Relaxed crystal structures

YPO4 (P21/c), relaxed in r2SCAN:
{"group": "P2_1/c", "cell": {"a": 6.291, "b": 6.776, "c": 7.912, "beta": 126.18}, "sites": [["Y", "4e", 0.1886, 0.1523, 0.2816], ["P", "4e", 0.3109, 0.6604, 0.198], ["O", "4e", 0.1207, 0.6617, 0.6144], ["O", "4e", 0.1809, -0.0016, 0.7476], ["O", "4e", 0.3444, 0.5994, 0.028], ["O", "4e", 0.4057, 0.2085, 0.118]]}

Y3PON4 (I4/mcm), relaxed in r2SCAN:
{"group": "I4/mcm", "cell": {"a": 6.362, "c": 10.581}, "sites": [["Y", "4a", 0, 0, 0.25], ["Y", "8h", 0.1755, 0.6755, 0], ["P", "4b", 0, 0.5, 0.25], ["O", "4c", 0, 0, 0], ["N", "16l", 0.1409, 0.6409, 0.6511]]}

LiYAlPN4 (I-4), relaxed in r2SCAN:
{"group": "I-4", "cell": {"a": 5.075, "c": 6.665}, "sites": [["P", "2a", 0, 0, 0], ["Y", "2b", 0, 0, 0.5], ["Al", "2c", 0, 0.5, 0.25], ["Li", "2d", 0, 0.5, 0.75], ["N", "8g", 0.1717, 0.2104, 0.1373]]}

YMgBePN4 (I-4), relaxed in r2SCAN:
{"group": "I-4", "cell": {"a": 4.999, "c": 6.582}, "sites": [["P", "2a", 0, 0, 0], ["Y", "2b", 0, 0, 0.5], ["Be", "2c", 0, 0.5, 0.25], ["Mg", "2d", 0, 0.5, 0.75], ["N", "8g", 0.1688, 0.2176, 0.1397]]}

YMgPO2N2 (Pnma), relaxed in r2SCAN:
{"group": "Pbnm", "cell": {"a": 4.756, "b": 11.035, "c": 6.499}, "sites": [["Mg", "4a", 0, 0, 0], ["Y", "4c", 0.9674, 0.2784, 0.25], ["P", "4c", 0.3955, 0.09, 0.25], ["O", "4c", 0.7267, 0.0785, 0.25], ["O", "4c", 0.2368, 0.4531, 0.25], ["N", "8d", 0.2697, 0.1508, 0.0466]]}

LiYGaPN4 (I-4), relaxed in r2SCAN:
{"group": "I-4", "cell": {"a": 5.109, "c": 6.686}, "sites": [["P", "2a", 0, 0, 0], ["Y", "2b", 0, 0, 0.5], ["Ga", "2c", 0, 0.5, 0.25], ["Li", "2d", 0, 0.5, 0.75], ["N", "8g", 0.1798, 0.2033, 0.1348]]}

Li5Y5Al4Si2P4N20 (I-4), relaxed in r2SCAN:
{"group": "I-4", "cell": {"a": 11.31, "c": 6.74}, "sites": [["Si", "2a", 0, 0, 0], ["P", "8g", 0.3979, 0.8037, -0.002], ["Y", "2b", 0, 0, 0.5], ["Y", "8g", 0.4029, 0.7967, 0.5054], ["Si", "2d", 0, 0.5, 0.75], ["Al", "8g", 0.1044, 0.1983, 0.2544], ["Li", "2c", 0, 0.5, 0.25], ["Li", "8g", 0.098, 0.1994, 0.7428], ["N", "8g", 0.1178, 0.0502, 0.1436], ["N", "8g", 0.5082, 0.8617, 0.1356], ["N", "8g", 0.9107, 0.6504, 0.1446], ["N", "8g", 0.3082, 0.4543, 0.1264], ["N", "8g", 0.7135, 0.2448, 0.1327]]}

Li2Y2ScAlP2N8 (P-4), relaxed in PBE0:
{"group": "P-4", "cell": {"a": 5.006, "c": 7.429}, "sites": [["Al", "1a", 0, 0, 0], ["Sc", "1d", 0.5, 0.5, 0.5], ["Li", "1b", 0, 0, 0.5], ["Li", "1c", 0.5, 0.5, 0], ["P", "2g", 0, 0.5, 0.7682], ["Y", "2g", 0, 0.5, 0.204], ["N", "4h", 0.1738, 0.7052, 0.9001], ["N", "4h", 0.6871, 0.2093, 0.3485]]}

Y3Be2P4N11 (P4bm), relaxed in PBE0:
{"group": "P4bm", "cell": {"a": 9.481, "c": 4.85}, "sites": [["Y", "2a", 0, 0, 0.01], ["Y", "4c", 0.6673, 0.1673, 0.0316], ["P", "8d", 0.2028, 0.0909, 0.5383], ["Be", "4c", 0.1214, 0.6214, 0.0758], ["N", "8d", 0.2097, 0.0888, 0.2108], ["N", "8d", 0.0685, 0.1853, 0.6684], ["N", "4c", 0.1635, 0.6635, 0.6979], ["N", "2b", 0.5, 0, 0.0848]]}

CaY2Be2P4ON10 (Cmm2), relaxed in r2SCAN:
{"group": "Cmm2", "cell": {"a": 13.334, "b": 13.357, "c": 4.84}, "sites": [["Y", "4c", 0.25, 0.25, 0.01], ["Y", "4e", 0, 0.3259, 0.0488], ["Ca", "4d", 0.173, 0, 0.04], ["P", "8f", 0.1041, 0.189, 0.539], ["P", "8f", 0.1866, 0.3956, 0.5373], ["Be", "4e", 0, 0.1168, 0.0696], ["Be", "4d", 0.3788, 0, 0.0625], ["N", "8f", 0.1003, 0.1845, 0.2103], ["N", "8f", 0.1765, 0.3968, 0.2093], ["N", "8f", 0.117, 0.3054, 0.6713], ["N", "8f", 0.3021, 0.3759, 0.6625], ["N", "4e", 0, 0.153, 0.6987], ["N", "4d", 0.347, 0, 0.6949], ["O", "2a", 0, 0, 0.0917], ["O", "2b", 0, 0.5, 0.0791]]}

CaY5Be4P8ON21 (Cm), relaxed in r2SCAN:
{"group": "Cm", "cell": {"a": 13.444, "b": 13.335, "c": 4.849, "beta": 89.93}, "sites": [["Y", "4b", 0.25, 0.2484, 0.01], ["Y", "4b", -0.0016, 0.3325, 0.0431], ["Ca", "2a", 0.1738, 0, 0.0323], ["Y", "2a", 0.8264, 0, 0.039], ["P", "4b", 0.1046, 0.191, 0.5369], ["P", "4b", 0.8978, 0.1901, 0.5394], ["P", "4b", 0.1917, 0.396, 0.5412], ["P", "4b", 0.8108, 0.3959, 0.5338], ["Be", "4b", 0.001, 0.1203, 0.0673], ["Be", "2a", 0.3798, 0, 0.069], ["Be", "2a", 0.6197, 0, 0.076], ["N", "4b", 0.0994, 0.1863, 0.2093], ["N", "4b", 0.8986, 0.1818, 0.211], ["N", "4b", 0.1881, 0.3988, 0.213], ["N", "4b", 0.8184, 0.3964, 0.2066], ["N", "4b", 0.1201, 0.3074, 0.6687], ["N", "4b", 0.8818, 0.3062, 0.6666], ["N", "4b", 0.3068, 0.3777, 0.6721], ["N", "4b", 0.6967, 0.3746, 0.6617], ["N", "4b", 0.0013, 0.1552, 0.697], ["N", "2a", 0.3421, 0, 0.6909], ["N", "2a", 0.662, 0, 0.702], ["O", "2a", 0.9948, 0, 0.0836], ["N", "2a", 0.5008, 0, 0.0871]]}

CaY2Be2P4ON10 (Pc), relaxed in r2SCAN:
{"group": "Pc", "cell": {"a": 4.84, "b": 9.432, "c": 9.439, "beta": 89.96}, "sites": [["Y", "2a", 0.01, 0.7537, 0], ["Y", "2a", 0.047, 0.5776, 0.3246], ["Ca", "2a", 0.0432, 0.9244, 0.6724], ["P", "2a", 0.5363, 0.8333, 0.2104], ["P", "2a", 0.5338, 0.958, 0.9187], ["P", "2a", 0.5404, 0.6663, 0.7945], ["P", "2a", 0.5427, 0.5417, 0.0853], ["Be", "2a", 0.0627, 0.8706, 0.3814], ["Be", "2a", 0.0689, 0.6322, 0.6195], ["N", "2a", 0.2083, 0.8217, 0.2205], ["N", "2a", 0.2066, 0.9686, 0.9222], ["N", "2a", 0.2119, 0.6644, 0.7849], ["N", "2a", 0.2134, 0.5334, 0.0797], ["N", "2a", 0.6618, 0.9309, 0.0775], ["N", "2a", 0.6635, 0.8247, 0.8201], ["N", "2a", 0.6724, 0.5638, 0.9256], ["N", "2a", 0.6709, 0.673, 0.1864], ["N", "2a", 0.6923, 0.9019, 0.3504], ["N", "2a", 0.7016, 0.5966, 0.6559], ["O", "2a", 0.0856, 0.7438, 0.4955]]}

CaY2Be2P4ON10 (P4bm), relaxed in r2SCAN:
{"group": "P4bm", "cell": {"a": 9.424, "c": 4.824}, "sites": [["Ca", "2a", 0, 0, 0.0094], ["Y", "4c", 0.6773, 0.1773, 0.0414], ["P", "8d", 0.2079, 0.0833, 0.5382], ["Be", "4c", 0.1187, 0.6187, 0.0685], ["N", "8d", 0.2203, 0.0789, 0.2095], ["N", "8d", 0.0775, 0.1868, 0.6625], ["N", "4c", 0.1546, 0.6546, 0.7033], ["O", "2b", 0.5, 0, 0.0828]]}
